Relaxed structures from a DFT study of Co substituting for Si at the coincidence interface of Si-terminated CoSi2(111) with two sheets of graphene

They can include metastable forms and reference structures, such as a clean host or a free molecule. Learned potentials proposed many of the starting structures, and made any amorphous part.

A periodic cell (C84Co37Si71), relaxed in r2SCAN+rVV10 with the first 69 atoms held:
192
Lattice="5.6295 9.7506 0 -11.259 0 0 0 0 20.6422" pbc="T T T"
C -9.938 0.454 15.361
C -2.432 0.453 15.366
C -4.844 0.918 15.366
C -1.091 0.918 15.361
C -7.257 1.382 15.364
C -3.504 1.382 15.369
C -9.669 1.847 15.358
C -5.916 1.847 15.364
C -8.33 2.31 15.364
C -0.823 2.311 15.358
C -3.235 2.775 15.366
C 0.517 2.775 15.361
C -5.648 3.239 15.358
C -1.894 3.239 15.364
C -8.061 3.704 15.366
C -4.308 3.704 15.361
C -6.72 4.168 15.361
C 0.786 4.169 15.366
C -1.627 4.632 15.364
C 2.126 4.632 15.369
C -4.04 5.097 15.358
C -0.287 5.098 15.364
C -6.452 5.561 15.358
C -2.7 5.56 15.364
C -5.112 6.025 15.361
C 2.394 6.025 15.366
C -0.019 6.489 15.358
C 3.735 6.489 15.364
C -2.432 6.954 15.366
C 1.321 6.954 15.361
C -4.844 7.419 15.366
C -1.091 7.419 15.361
C -3.504 7.883 15.369
C 4.002 7.883 15.364
C -5.916 8.348 15.364
C 1.59 8.347 15.358
C -0.823 8.812 15.358
C 2.929 8.811 15.364
C -3.236 9.276 15.366
C 0.517 9.275 15.361
C -1.895 9.74 15.364
C 5.611 9.74 15.358
Si -9.134 0.296 18.769
Si -5.378 0.299 18.769
Si -1.629 0.3 18.769
Si -3.504 3.547 18.769
Si 0.252 3.55 18.769
Si -7.258 3.551 18.769
Si -5.378 6.8 18.769
Si -1.629 6.801 18.769
Si 2.125 6.797 18.769
Co -9.133 2.464 19.424
Co -5.382 2.466 19.424
Co -1.626 2.467 19.424
Co -7.255 5.717 19.424
Co -3.503 5.714 19.424
Co 0.248 5.716 19.424
Co -5.382 8.966 19.424
Co -1.626 8.968 19.424
Co 2.126 8.964 19.424
Si -7.257 1.382 20.189
Si -3.504 1.382 20.186
Si 0.249 1.382 20.189
Si -5.38 4.632 20.189
Si -1.627 4.632 20.189
Si 2.126 4.632 20.186
Si -3.504 7.883 20.186
Si 0.249 7.883 20.189
Si 4.002 7.883 20.189
Si -9.133 2.464 1.064
Si -5.372 2.469 1.062
Si -1.635 2.463 1.062
Si -7.247 5.7 1.069
Si -3.507 5.708 1.062
Si 0.231 5.704 1.067
Si -5.375 8.968 1.065
Si -1.627 8.966 1.064
Si 2.118 8.978 1.07
Co -7.255 1.383 1.848
Co -1.651 4.616 1.846
Co 2.118 4.624 1.846
Co -3.499 7.876 1.849
Co 0.239 7.877 1.848
Co 4.004 7.882 1.828
Co -3.505 1.4 1.868
Co 0.248 1.387 1.851
Co -5.363 4.62 1.87
Si -9.135 0.296 2.571
Si -5.381 0.298 2.577
Si -1.63 0.298 2.572
Si -7.256 3.546 2.578
Si 0.249 3.542 2.603
Si -5.381 6.795 2.573
Si -1.633 6.798 2.603
Si 2.126 6.797 2.557
Si -3.515 3.539 2.698
Si -7.262 1.375 4.148
Si -1.641 4.621 4.058
Si 2.108 4.615 4.139
Si 0.23 7.87 4.142
Si 3.994 7.871 4.119
Si -3.515 1.382 4.158
Si 0.25 1.387 4.151
Si -5.382 4.614 4.16
Si -3.496 7.873 4.15
Co 2.137 6.8 4.85
Co -9.134 0.293 4.87
Co -5.397 0.276 4.881
Co -1.622 0.265 4.869
Co -7.282 3.54 4.883
Co 0.209 3.553 4.935
Co -5.402 6.812 4.87
Co -1.64 6.755 4.936
Co -3.491 3.551 5.068
Si -5.404 2.447 5.615
Si -1.649 2.371 5.649
Si -7.263 5.711 5.644
Si -3.591 5.736 5.649
Si 0.327 5.755 5.627
Si 2.122 8.955 5.643
Si -9.144 2.454 5.673
Si -5.376 8.964 5.661
Si -1.638 8.956 5.673
Co -1.57 4.66 6.367
Si -9.131 0.295 7.142
Si -5.362 0.323 7.181
Si -1.624 0.299 7.184
Si -7.223 3.545 7.182
Si -5.373 6.792 7.185
Si 2.116 6.788 7.165
Si 0.313 3.499 7.261
Si -1.635 6.871 7.262
Co -5.165 2.585 7.852
Co -1.746 2.564 7.878
Co -3.473 5.554 7.878
Co -7.275 5.726 7.933
Co 0.221 5.695 7.909
Co 2.13 8.937 7.931
Co -9.086 2.413 7.981
Co -5.354 8.975 7.954
Co -1.644 9.025 7.981
Si -3.462 1.299 8.575
Si 0.128 1.429 8.591
Si -7.047 1.498 8.588
Si 2.132 4.644 8.579
Si -5.427 4.702 8.578
Si -3.52 7.744 8.592
Si 0.267 7.874 8.579
Si 4.007 7.881 8.574
Si -1.591 4.648 8.764
C -3.764 0.003 12
C -0.011 0.003 12.006
C -6.177 0.467 12
C -2.423 0.468 12
C -8.59 0.932 12.002
C -4.836 0.932 11.999
C -7.249 1.396 11.998
C 0.257 1.396 12.009
C -9.661 1.861 12.008
C -2.155 1.861 12.006
C -4.569 2.325 12.002
C -0.815 2.325 12.011
C -6.981 2.79 12.001
C -3.228 2.79 12.005
C -5.641 3.253 12.005
C 1.866 3.253 12.005
C -8.053 3.718 12.003
C -0.547 3.717 12.01
C -2.961 4.182 12.009
C 0.793 4.182 12.007
C -5.372 4.647 12.007
C -1.62 4.647 12.008
C -7.785 5.112 12.003
C -4.032 5.111 12.009
C -6.445 5.576 12.005
C 1.061 5.575 12.006
C -1.351 6.041 12.009
C 2.401 6.04 12
C -3.764 6.504 12.006
C -0.011 6.503 12.009
C -6.176 6.968 11.999
C -2.423 6.969 12.006
C -4.836 7.432 12.002
C 2.669 7.433 11.996
C 0.257 7.897 12.006
C 4.01 7.897 11.992
C -2.156 8.362 12.005
C 1.598 8.361 12.003
C -4.569 8.826 12.003
C -0.816 8.826 12.006
C -3.228 9.29 12.002
C 4.279 9.29 11.998

A periodic cell (C84Co37Si71), relaxed in r2SCAN+rVV10 with the first 69 atoms held:
192
Lattice="5.6295 9.7506 0 -11.259 0 0 0 0 20.6422" pbc="T T T"
C -9.938 0.454 15.361
C -2.432 0.453 15.366
C -4.844 0.918 15.366
C -1.091 0.918 15.361
C -7.257 1.382 15.364
C -3.504 1.382 15.369
C -9.669 1.847 15.358
C -5.916 1.847 15.364
C -8.33 2.31 15.364
C -0.823 2.311 15.358
C -3.235 2.775 15.366
C 0.517 2.775 15.361
C -5.648 3.239 15.358
C -1.894 3.239 15.364
C -8.061 3.704 15.366
C -4.308 3.704 15.361
C -6.72 4.168 15.361
C 0.786 4.169 15.366
C -1.627 4.632 15.364
C 2.126 4.632 15.369
C -4.04 5.097 15.358
C -0.287 5.098 15.364
C -6.452 5.561 15.358
C -2.7 5.56 15.364
C -5.112 6.025 15.361
C 2.394 6.025 15.366
C -0.019 6.489 15.358
C 3.735 6.489 15.364
C -2.432 6.954 15.366
C 1.321 6.954 15.361
C -4.844 7.419 15.366
C -1.091 7.419 15.361
C -3.504 7.883 15.369
C 4.002 7.883 15.364
C -5.916 8.348 15.364
C 1.59 8.347 15.358
C -0.823 8.812 15.358
C 2.929 8.811 15.364
C -3.236 9.276 15.366
C 0.517 9.275 15.361
C -1.895 9.74 15.364
C 5.611 9.74 15.358
Si -9.134 0.296 18.769
Si -5.378 0.299 18.769
Si -1.629 0.3 18.769
Si -3.504 3.547 18.769
Si 0.252 3.55 18.769
Si -7.258 3.551 18.769
Si -5.378 6.8 18.769
Si -1.629 6.801 18.769
Si 2.125 6.797 18.769
Co -9.133 2.464 19.424
Co -5.382 2.466 19.424
Co -1.626 2.467 19.424
Co -7.255 5.717 19.424
Co -3.503 5.714 19.424
Co 0.248 5.716 19.424
Co -5.382 8.966 19.424
Co -1.626 8.968 19.424
Co 2.126 8.964 19.424
Si -7.257 1.382 20.189
Si -3.504 1.382 20.186
Si 0.249 1.382 20.189
Si -5.38 4.632 20.189
Si -1.627 4.632 20.189
Si 2.126 4.632 20.186
Si -3.504 7.883 20.186
Si 0.249 7.883 20.189
Si 4.002 7.883 20.189
Si -9.133 2.465 1.065
Si -5.38 2.466 1.065
Si -1.627 2.455 1.06
Si -7.257 5.721 1.076
Si -3.506 5.715 1.061
Si 0.251 5.715 1.062
Si -5.379 8.967 1.068
Si -1.626 8.968 1.065
Si 2.124 8.966 1.068
Co -3.507 1.38 1.842
Co 0.253 1.38 1.844
Co -1.627 4.631 1.815
Co -3.5 7.878 1.846
Co 0.246 7.877 1.849
Co -7.257 1.389 1.851
Co -5.368 4.628 1.868
Co 2.112 4.628 1.867
Co 4.002 7.905 1.879
Si -9.132 0.296 2.583
Si -5.382 0.297 2.581
Si -1.627 0.321 2.615
Si -3.507 3.538 2.601
Si 0.249 3.539 2.601
Si -7.258 3.557 2.586
Si -5.382 6.802 2.575
Si -1.628 6.798 2.591
Si 2.128 6.801 2.575
Si -1.633 4.597 4.035
Si -7.264 1.366 4.145
Si -3.565 1.361 4.13
Si 0.297 1.362 4.133
Si -3.501 7.866 4.141
Si 0.233 7.866 4.144
Si -5.34 4.578 4.17
Si 2.075 4.58 4.171
Si 3.996 8.006 4.184
Co -9.117 0.265 4.887
Co -5.41 0.267 4.887
Co -7.262 3.533 4.889
Co -3.396 3.485 4.948
Co 0.131 3.486 4.947
Co -1.634 6.743 4.902
Co -5.423 6.804 4.871
Co 2.156 6.804 4.871
Co -1.634 0.494 4.966
Si -3.589 5.747 5.619
Si 0.321 5.747 5.619
Si -9.141 2.438 5.657
Si -5.385 2.439 5.659
Si -7.263 5.696 5.663
Si -1.634 8.927 5.684
Si -5.39 8.974 5.659
Si 2.122 8.973 5.658
Co -1.633 4.691 6.356
Si -1.635 0.209 7.226
Si -9.128 0.258 7.187
Si -5.4 0.26 7.187
Si -7.263 3.502 7.19
Si -3.582 3.485 7.204
Si 0.314 3.485 7.204
Si -5.381 6.757 7.194
Si -1.635 6.845 7.234
Si 2.113 6.757 7.194
Co -1.634 2.439 7.556
Co -3.47 5.64 7.899
Co 0.201 5.641 7.9
Co -7.264 5.676 7.948
Co 2.112 8.913 7.95
Co -9.125 2.419 7.964
Co -5.402 2.42 7.967
Co -5.383 8.912 7.951
Co -1.634 8.944 7.999
Si -3.473 1.352 8.494
Si 0.206 1.351 8.494
Si -7.263 1.344 8.649
Si -5.382 4.61 8.585
Si 2.115 4.609 8.583
Si -3.522 7.821 8.604
Si 0.254 7.82 8.605
Si 3.994 7.837 8.594
Si -1.635 4.504 8.694
C -6.285 0.407 12.002
C -2.533 0.408 11.986
C -8.699 0.872 12
C -4.945 0.872 11.996
C -7.358 1.336 11.998
C 0.149 1.336 11.993
C -9.77 1.801 11.999
C -2.264 1.801 11.983
C -4.678 2.265 11.995
C -0.924 2.265 11.987
C -7.089 2.73 12
C -3.337 2.729 11.987
C -5.749 3.193 12.002
C 1.758 3.193 11.998
C -8.162 3.658 12
C -0.655 3.658 11.99
C -3.07 4.123 11.993
C 0.685 4.122 11.996
C -5.481 4.587 12.002
C -1.728 4.587 11.993
C -7.893 5.052 12.001
C -4.141 5.051 12
C -6.554 5.516 12.003
C 0.952 5.515 11.999
C -1.46 5.981 12.001
C 2.293 5.98 11.998
C -3.872 6.444 12
C -0.12 6.444 12.004
C -6.285 6.907 11.996
C -2.532 6.909 12.002
C -4.945 7.372 11.998
C 2.56 7.373 11.994
C 0.148 7.837 12.006
C 3.901 7.837 11.988
C -2.264 8.302 12.006
C 1.489 8.301 12.001
C -4.677 8.765 11.999
C -0.925 8.766 12.009
C -3.337 9.23 12.001
C 4.17 9.23 11.988
C 1.757 9.694 11.994
C 5.51 9.693 11.995

A periodic cell (C84Co36Si72), relaxed in r2SCAN+rVV10 with the first 69 atoms held:
192
Lattice="5.6295 9.7506 0 -11.259 0 0 0 0 20.6422" pbc="T T T"
C -9.938 0.454 15.361
C -2.432 0.453 15.366
C -4.844 0.918 15.366
C -1.091 0.918 15.361
C -7.257 1.382 15.364
C -3.504 1.382 15.369
C -9.669 1.847 15.358
C -5.916 1.847 15.364
C -8.33 2.31 15.364
C -0.823 2.311 15.358
C -3.235 2.775 15.366
C 0.517 2.775 15.361
C -5.648 3.239 15.358
C -1.894 3.239 15.364
C -8.061 3.704 15.366
C -4.308 3.704 15.361
C -6.72 4.168 15.361
C 0.786 4.169 15.366
C -1.627 4.632 15.364
C 2.126 4.632 15.369
C -4.04 5.097 15.358
C -0.287 5.098 15.364
C -6.452 5.561 15.358
C -2.7 5.56 15.364
C -5.112 6.025 15.361
C 2.394 6.025 15.366
C -0.019 6.489 15.358
C 3.735 6.489 15.364
C -2.432 6.954 15.366
C 1.321 6.954 15.361
C -4.844 7.419 15.366
C -1.091 7.419 15.361
C -3.504 7.883 15.369
C 4.002 7.883 15.364
C -5.916 8.348 15.364
C 1.59 8.347 15.358
C -0.823 8.812 15.358
C 2.929 8.811 15.364
C -3.236 9.276 15.366
C 0.517 9.275 15.361
C -1.895 9.74 15.364
C 5.611 9.74 15.358
Si -9.134 0.296 18.769
Si -5.378 0.299 18.769
Si -1.629 0.3 18.769
Si -3.504 3.547 18.769
Si 0.252 3.55 18.769
Si -7.258 3.551 18.769
Si -5.378 6.8 18.769
Si -1.629 6.801 18.769
Si 2.125 6.797 18.769
Co -9.133 2.464 19.424
Co -5.382 2.466 19.424
Co -1.626 2.467 19.424
Co -7.255 5.717 19.424
Co -3.503 5.714 19.424
Co 0.248 5.716 19.424
Co -5.382 8.966 19.424
Co -1.626 8.968 19.424
Co 2.126 8.964 19.424
Si -7.257 1.382 20.189
Si -3.504 1.382 20.186
Si 0.249 1.382 20.189
Si -5.38 4.632 20.189
Si -1.627 4.632 20.189
Si 2.126 4.632 20.186
Si -3.504 7.883 20.186
Si 0.249 7.883 20.189
Si 4.002 7.883 20.189
Si -9.134 2.463 1.068
Si -5.382 2.464 1.068
Si -1.628 2.464 1.068
Si -7.258 5.714 1.068
Si -3.505 5.714 1.068
Si 0.248 5.714 1.068
Si -5.382 8.964 1.068
Si -1.628 8.964 1.068
Si 2.125 8.964 1.068
Co -7.257 1.381 1.845
Co -3.504 1.381 1.843
Co 0.249 1.381 1.845
Co -5.381 4.631 1.845
Co -1.628 4.631 1.845
Co 2.125 4.631 1.843
Co -3.504 7.881 1.843
Co 0.249 7.881 1.845
Co 4.002 7.881 1.845
Si -9.134 0.297 2.577
Si -5.381 0.298 2.577
Si -1.628 0.298 2.577
Si -7.257 3.548 2.577
Si -3.504 3.547 2.577
Si 0.249 3.548 2.577
Si -5.381 6.798 2.577
Si -1.628 6.798 2.577
Si 2.125 6.797 2.577
Si -7.27 1.369 4.146
Si -3.517 1.369 4.145
Si 0.236 1.369 4.146
Si -5.393 4.619 4.146
Si -1.64 4.619 4.146
Si 2.113 4.619 4.145
Si -3.517 7.869 4.145
Si 0.236 7.869 4.146
Si 3.989 7.869 4.146
Co -9.147 0.285 4.879
Co -5.393 0.285 4.879
Co -1.64 0.286 4.879
Co -7.27 3.536 4.879
Co -3.517 3.535 4.879
Co 0.236 3.535 4.879
Co -5.393 6.786 4.879
Co -1.64 6.786 4.878
Co 2.112 6.785 4.879
Si -9.146 2.453 5.651
Si -5.393 2.452 5.652
Si -1.64 2.453 5.652
Si -7.269 5.703 5.652
Si -3.516 5.703 5.651
Si 0.237 5.703 5.652
Si -5.393 8.953 5.652
Si -1.64 8.953 5.652
Si 2.114 8.953 5.652
Si -9.147 0.285 7.18
Si -5.394 0.284 7.18
Si -1.64 0.284 7.18
Si -7.269 3.535 7.18
Si -3.517 3.535 7.181
Si 0.236 3.534 7.18
Si -5.394 6.784 7.18
Si -1.64 6.785 7.18
Si 2.112 6.785 7.181
Co -5.394 2.45 7.936
Co -1.641 2.45 7.936
Co -9.147 2.451 7.934
Co -7.271 5.7 7.936
Co -3.517 5.701 7.934
Co 0.236 5.7 7.936
Co -5.394 8.95 7.936
Co -1.641 8.95 7.936
Co 2.112 8.951 7.934
Si -7.271 1.366 8.583
Si -3.518 1.367 8.585
Si 0.236 1.367 8.591
Si -5.394 4.617 8.591
Si -1.642 4.617 8.583
Si 2.112 4.617 8.585
Si -3.518 7.867 8.584
Si 0.236 7.867 8.591
Si 3.988 7.867 8.583
C -7.439 0.027 12.001
C -3.687 0.027 12.003
C -9.852 0.491 11.997
C -6.099 0.492 11.998
C -8.512 0.956 11.999
C -1.007 0.956 11.999
C -3.419 1.421 12.005
C 0.334 1.421 11.993
C -5.831 1.886 12.001
C -2.078 1.885 12.004
C -8.244 2.349 12.001
C -4.491 2.35 12.002
C -6.904 2.814 11.999
C 0.603 2.814 11.998
C -9.316 3.277 12.003
C -1.81 3.277 12.001
C -4.223 3.742 11.997
C -0.47 3.742 11.998
C -6.636 4.207 11.998
C -2.882 4.206 11.999
C -5.295 4.671 11.993
C 2.211 4.671 12.005
C -7.707 5.135 12.004
C -0.202 5.136 12.001
C -2.615 5.599 12.001
C 1.138 5.6 12.002
C -5.026 6.065 11.998
C -1.274 6.064 11.999
C -7.439 6.528 12.001
C -3.687 6.528 12.003
C -6.099 6.993 11.998
C 1.407 6.992 11.997
C -1.007 7.457 11.999
C 2.747 7.456 11.999
C -3.419 7.921 12.005
C 0.334 7.921 11.993
C -5.831 8.386 12.001
C -2.078 8.385 12.004
C -4.491 8.85 12.002
C 3.015 8.85 12.001
C 0.603 9.315 11.998
C 4.355 9.314 11.999

A slab (C84Co37Si71), relaxed in r2SCAN+rVV10 with the first 69 atoms held:
192
Lattice="5.6295 9.7506 0 -11.259 0 0 0 0 30.24" pbc="T T F"
C -9.938 0.454 9.83
C -2.432 0.453 9.834
C -4.844 0.918 9.834
C -1.091 0.918 9.83
C -7.257 1.382 9.833
C -3.504 1.382 9.837
C -9.669 1.847 9.827
C -5.916 1.847 9.832
C -8.33 2.31 9.832
C -0.823 2.311 9.827
C -3.235 2.775 9.834
C 0.517 2.775 9.83
C -5.648 3.239 9.827
C -1.894 3.239 9.832
C -8.061 3.704 9.834
C -4.308 3.704 9.83
C -6.72 4.168 9.83
C 0.786 4.169 9.834
C -1.627 4.632 9.833
C 2.126 4.632 9.837
C -4.04 5.097 9.827
C -0.287 5.098 9.832
C -6.452 5.561 9.827
C -2.7 5.56 9.832
C -5.112 6.025 9.83
C 2.394 6.025 9.834
C -0.019 6.489 9.827
C 3.735 6.489 9.832
C -2.432 6.954 9.834
C 1.321 6.954 9.83
C -4.844 7.419 9.834
C -1.091 7.419 9.83
C -3.504 7.883 9.837
C 4.002 7.883 9.833
C -5.916 8.348 9.832
C 1.59 8.347 9.827
C -0.823 8.812 9.827
C 2.929 8.811 9.832
C -3.236 9.276 9.834
C 0.517 9.275 9.83
C -1.895 9.74 9.832
C 5.611 9.74 9.827
Si -9.134 0.296 13.237
Si -5.378 0.299 13.237
Si -1.629 0.3 13.237
Si -3.504 3.547 13.237
Si 0.252 3.55 13.237
Si -7.258 3.551 13.237
Si -5.378 6.8 13.237
Si -1.629 6.801 13.237
Si 2.125 6.797 13.237
Co -9.133 2.464 13.892
Co -5.382 2.466 13.892
Co -1.626 2.467 13.892
Co -7.255 5.717 13.892
Co -3.503 5.714 13.892
Co 0.248 5.716 13.892
Co -5.382 8.966 13.892
Co -1.626 8.968 13.892
Co 2.126 8.964 13.892
Si -7.257 1.382 14.658
Si -3.504 1.382 14.655
Si 0.249 1.382 14.657
Si -5.38 4.632 14.657
Si -1.627 4.632 14.658
Si 2.126 4.632 14.655
Si -3.504 7.883 14.655
Si 0.249 7.883 14.657
Si 4.002 7.883 14.658
C -6.31 0.381 6.45
C 0.124 1.31 6.45
C -2.288 1.774 6.45
C -4.701 2.238 6.45
C -5.505 4.56 6.45
C -4.701 8.739 6.45
C 4.145 9.203 6.45
C 1.733 9.667 6.45
C 5.486 9.667 6.45
C -2.557 0.381 6.45
C -8.722 0.845 6.45
C -4.969 0.845 6.45
C -7.382 1.31 6.45
C -9.795 1.774 6.45
C -0.948 2.238 6.45
C -7.114 2.703 6.45
C -3.361 2.703 6.45
C -5.773 3.167 6.45
C 1.733 3.167 6.45
C -8.186 3.631 6.451
C -0.68 3.631 6.45
C -3.093 4.096 6.45
C 0.66 4.096 6.451
C -1.752 4.56 6.451
C -7.918 5.024 6.45
C -4.165 5.024 6.45
C -6.578 5.488 6.45
C 0.928 5.489 6.451
C -1.484 5.953 6.45
C 2.269 5.953 6.451
C -3.897 6.417 6.45
C -0.144 6.417 6.45
C -6.31 6.882 6.45
C -2.557 6.881 6.45
C -4.969 7.346 6.45
C 2.537 7.346 6.45
C 0.124 7.81 6.45
C 3.877 7.81 6.45
C -2.288 8.274 6.45
C 1.464 8.274 6.45
C -0.948 8.739 6.45
C -3.361 9.203 6.45
Si -9.135 2.466 16.176
Si -5.388 2.467 16.179
Si -1.622 2.468 16.179
Si -7.259 5.714 16.175
Si -3.505 5.71 16.175
Si 0.249 5.715 16.176
Si -5.385 8.966 16.175
Si -1.626 8.967 16.175
Si 2.125 8.957 16.178
Co -3.505 1.381 16.943
Co -3.505 7.881 16.926
Co -7.264 1.382 16.967
Co 0.254 1.381 16.966
Co -5.385 4.636 16.966
Co -1.624 4.636 16.967
Co 2.125 4.632 16.962
Co 0.244 7.876 16.966
Co 4.003 7.876 16.967
Si -9.135 0.3 17.709
Si -5.379 0.299 17.685
Si -1.631 0.3 17.686
Si -3.505 3.545 17.685
Si -7.263 3.551 17.699
Si 0.254 3.55 17.701
Si -5.385 6.796 17.708
Si -1.626 6.796 17.709
Si 2.123 6.792 17.699
Si -3.512 1.373 19.238
Si -3.511 7.875 19.152
Si -7.277 1.382 19.261
Si 0.252 1.381 19.26
Si -5.401 4.63 19.26
Si -1.623 4.63 19.261
Si 2.117 4.624 19.255
Si 0.241 7.861 19.26
Si 3.994 7.859 19.26
Co -9.142 0.241 20.039
Co -5.375 0.299 19.986
Co -1.65 0.297 19.988
Co -7.275 3.545 20.016
Co -3.512 3.524 19.987
Co 0.249 3.545 20.017
Co -5.345 6.815 20.038
Co -1.678 6.815 20.039
Co 2.117 6.781 20.015
Si -3.512 5.624 20.714
Si -5.461 8.998 20.715
Si -1.564 8.999 20.714
Si -9.142 2.443 20.786
Si -5.388 2.457 20.754
Si -1.637 2.456 20.755
Si -7.254 5.715 20.784
Si 0.228 5.714 20.785
Si 2.117 8.958 20.754
Co -3.512 7.874 21.525
Si -5.415 0.275 22.299
Si -1.61 0.275 22.3
Si -9.143 0.36 22.344
Si -7.272 3.544 22.316
Si 0.246 3.543 22.317
Si -3.513 3.57 22.299
Si -5.449 6.756 22.344
Si -1.576 6.756 22.345
Si 2.117 6.782 22.316
Co -5.378 2.45 23.033
Co -1.649 2.449 23.034
Co -3.513 5.767 22.978
Co -5.337 8.926 22.979
Co -1.689 8.928 22.979
Co 2.117 8.97 23.032
Co -9.142 2.47 23.103
Co -7.278 5.699 23.1
Co 0.252 5.699 23.101
Si -7.222 1.374 23.674
Si -3.514 1.372 23.655
Si 0.196 1.374 23.675
Si -5.37 4.586 23.673
Si -1.658 4.585 23.674
Si 0.263 7.911 23.673
Si 3.97 7.91 23.673
Si 2.116 4.623 23.77

A slab (C84Co37Si71), relaxed in r2SCAN+rVV10 with the first 69 atoms held:
192
Lattice="5.6295 9.7506 0 -11.259 0 0 0 0 30.24" pbc="T T F"
C -9.938 0.454 9.83
C -2.432 0.453 9.834
C -4.844 0.918 9.834
C -1.091 0.918 9.83
C -7.257 1.382 9.833
C -3.504 1.382 9.837
C -9.669 1.847 9.827
C -5.916 1.847 9.832
C -8.33 2.31 9.832
C -0.823 2.311 9.827
C -3.235 2.775 9.834
C 0.517 2.775 9.83
C -5.648 3.239 9.827
C -1.894 3.239 9.832
C -8.061 3.704 9.834
C -4.308 3.704 9.83
C -6.72 4.168 9.83
C 0.786 4.169 9.834
C -1.627 4.632 9.833
C 2.126 4.632 9.837
C -4.04 5.097 9.827
C -0.287 5.098 9.832
C -6.452 5.561 9.827
C -2.7 5.56 9.832
C -5.112 6.025 9.83
C 2.394 6.025 9.834
C -0.019 6.489 9.827
C 3.735 6.489 9.832
C -2.432 6.954 9.834
C 1.321 6.954 9.83
C -4.844 7.419 9.834
C -1.091 7.419 9.83
C -3.504 7.883 9.837
C 4.002 7.883 9.833
C -5.916 8.348 9.832
C 1.59 8.347 9.827
C -0.823 8.812 9.827
C 2.929 8.811 9.832
C -3.236 9.276 9.834
C 0.517 9.275 9.83
C -1.895 9.74 9.832
C 5.611 9.74 9.827
Si -9.134 0.296 13.237
Si -5.378 0.299 13.237
Si -1.629 0.3 13.237
Si -3.504 3.547 13.237
Si 0.252 3.55 13.237
Si -7.258 3.551 13.237
Si -5.378 6.8 13.237
Si -1.629 6.801 13.237
Si 2.125 6.797 13.237
Co -9.133 2.464 13.892
Co -5.382 2.466 13.892
Co -1.626 2.467 13.892
Co -7.255 5.717 13.892
Co -3.503 5.714 13.892
Co 0.248 5.716 13.892
Co -5.382 8.966 13.892
Co -1.626 8.968 13.892
Co 2.126 8.964 13.892
Si -7.257 1.382 14.658
Si -3.504 1.382 14.655
Si 0.249 1.382 14.657
Si -5.38 4.632 14.657
Si -1.627 4.632 14.658
Si 2.126 4.632 14.655
Si -3.504 7.883 14.655
Si 0.249 7.883 14.657
Si 4.002 7.883 14.658
C -6.317 0.455 6.458
C -2.564 0.455 6.458
C -8.73 0.919 6.458
C -4.977 0.919 6.458
C -7.39 1.384 6.458
C 0.116 1.384 6.458
C -9.802 1.848 6.458
C -2.296 1.848 6.458
C -4.709 2.312 6.458
C -0.956 2.312 6.458
C -7.122 2.777 6.458
C -3.369 2.777 6.458
C -5.781 3.241 6.458
C 1.725 3.241 6.458
C -8.194 3.705 6.458
C -0.688 3.705 6.458
C -3.1 4.17 6.458
C 0.652 4.17 6.458
C -5.513 4.634 6.458
C -1.76 4.634 6.458
C -7.926 5.098 6.458
C -4.173 5.098 6.458
C -6.586 5.562 6.458
C 0.921 5.562 6.458
C -1.492 6.027 6.458
C 2.261 6.027 6.458
C -3.905 6.491 6.458
C -0.152 6.491 6.458
C -6.317 6.956 6.458
C -2.564 6.955 6.458
C -4.977 7.42 6.458
C 2.529 7.42 6.458
C 0.116 7.884 6.458
C 3.869 7.884 6.458
C -2.296 8.348 6.458
C 1.457 8.348 6.458
C -4.709 8.813 6.458
C -0.956 8.813 6.458
C -3.369 9.277 6.458
C 4.138 9.277 6.458
C 1.725 9.741 6.458
C 5.478 9.741 6.458
Si -1.627 2.465 16.094
Si -9.137 2.458 16.178
Si -5.376 2.459 16.178
Si -7.256 5.715 16.164
Si -3.494 5.714 16.178
Si 0.241 5.715 16.179
Si -5.377 8.973 16.179
Si -1.626 8.966 16.172
Si 2.123 8.972 16.179
Co -3.5 7.883 16.949
Co -7.257 1.38 16.952
Co -3.463 1.405 16.994
Co 0.208 1.405 16.997
Co -5.392 4.64 16.967
Co -1.627 4.583 16.999
Co 2.138 4.639 16.966
Co 0.248 7.883 16.951
Co 4.003 7.866 16.968
Si -1.628 0.216 17.677
Si -9.143 0.303 17.688
Si -5.372 0.303 17.688
Si -7.257 3.547 17.687
Si -3.575 3.588 17.677
Si 0.32 3.588 17.678
Si -5.378 6.799 17.689
Si -1.627 6.787 17.688
Si 2.124 6.799 17.688
Co -1.629 2.461 18.441
Si -7.263 1.376 19.249
Si -3.512 7.872 19.247
Si 0.245 7.873 19.249
Si -3.577 1.337 19.303
Si 0.31 1.337 19.306
Si -5.337 4.596 19.283
Si 2.072 4.597 19.283
Si -1.633 4.7 19.308
Si 3.996 7.932 19.283
Co -9.11 0.271 19.998
Co -5.417 0.273 19.999
Co -1.634 0.42 20.008
Co -7.263 3.548 19.99
Co -3.4 3.477 20.008
Co 0.137 3.479 20.008
Co -5.393 6.788 19.992
Co -1.633 6.827 19.998
Co 2.126 6.788 19.991
Si -9.129 2.454 20.75
Si -5.396 2.455 20.75
Si -3.512 5.717 20.749
Si -5.381 8.951 20.75
Si 2.112 8.951 20.749
Si -7.263 5.708 20.763
Si 0.246 5.717 20.751
Si -1.634 8.957 20.808
Si -1.635 0.199 22.255
Si -9.128 0.281 22.297
Si -5.4 0.283 22.297
Co -1.634 2.456 22.276
Si -7.263 3.536 22.295
Si -3.589 3.585 22.255
Si 0.321 3.584 22.256
Si -5.384 6.791 22.296
Si -1.633 6.804 22.296
Si 2.116 6.792 22.296
Co -9.145 2.461 23.041
Co -5.382 2.462 23.041
Co -7.264 5.705 23.045
Co -3.513 5.698 23.04
Co 0.245 5.698 23.042
Co -5.396 8.958 23.04
Co 2.126 8.959 23.04
Co -1.634 8.956 23.094
Si -3.438 1.415 23.468
Si 0.171 1.414 23.469
Si -1.634 4.54 23.468
Si -7.263 1.383 23.719
Si -5.396 4.628 23.705
Si 2.128 4.627 23.707
Si -3.52 7.869 23.718
Si 0.251 7.868 23.719
Si 3.994 7.864 23.704
